Relaxed structures: ZrMn4In

In ZrMn4In, one Zr atom in 4 was replaced by Ti or Nb. All runs used one cell of 24 atoms, in which the atoms and the lattice relaxed.

ZrMn4In (F-43m), spin-polarized, relaxed in PBEsol:
{"group": "F-43m", "cell": {"a": 6.871}, "sites": [["In", "4c", 0.25, 0.25, 0.25], ["Mn", "16e", 0.124, 0.124, 0.624], ["Zr", "4a", 0, 0, 0]]}

Ti substituting for Zr in ZrMn4In (F-43m), 1 in 4, spin-polarized, relaxed in PBEsol:
{"group": "P-43m", "cell": {"a": 6.837}, "sites": [["In", "4e", 0.2482, 0.2482, 0.2482], ["Mn", "4e", 0.3759, 0.3759, 0.6241], ["Mn", "12i", 0.1217, 0.1217, 0.6296], ["Ti", "1a", 0, 0, 0], ["Zr", "3c", 0, 0.5, 0.5]]}

Ti substituting for Zr in ZrMn4In (F-43m), 1 in 4, spin-polarized, relaxed in r2SCAN (doubtful):
{"group": "P-43m", "cell": {"a": 7.449}, "sites": [["In", "4e", 0.2474, 0.2474, 0.2474], ["Mn", "4e", 0.3729, 0.3729, 0.6271], ["Mn", "12i", 0.1256, 0.1256, 0.6286], ["Ti", "1a", 0, 0, 0], ["Zr", "3c", 0, 0.5, 0.5]]}

Nb substituting for Zr in ZrMn4In (F-43m), 1 in 4, spin-polarized, relaxed in PBEsol:
{"group": "P-43m", "cell": {"a": 6.849}, "sites": [["In", "4e", 0.2498, 0.2498, 0.2498], ["Mn", "4e", 0.3757, 0.3757, 0.6243], ["Mn", "12i", 0.1222, 0.1222, 0.6277], ["Nb", "1a", 0, 0, 0], ["Zr", "3c", 0, 0.5, 0.5]]}

Nb substituting for Zr in ZrMn4In (F-43m), 1 in 4, spin-polarized, relaxed in r2SCAN (doubtful):
{"group": "P-43m", "cell": {"a": 7.46}, "sites": [["In", "4e", 0.2484, 0.2484, 0.2484], ["Mn", "4e", 0.3727, 0.3727, 0.6273], ["Mn", "12i", 0.1254, 0.1254, 0.629], ["Nb", "1a", 0, 0, 0], ["Zr", "3c", 0, 0.5, 0.5]]}

Nb substituting for Zr in ZrMn4In (F-43m), 1 in 4, spin-polarized, relaxed in HSE06 (doubtful):
{"group": "P-43m", "cell": {"a": 7.644}, "sites": [["In", "4e", 0.2486, 0.2486, 0.2486], ["Mn", "4e", 0.374, 0.374, 0.626], ["Mn", "12i", 0.1246, 0.1246, 0.6269], ["Nb", "1a", 0, 0, 0], ["Zr", "3c", 0, 0.5, 0.5]]}
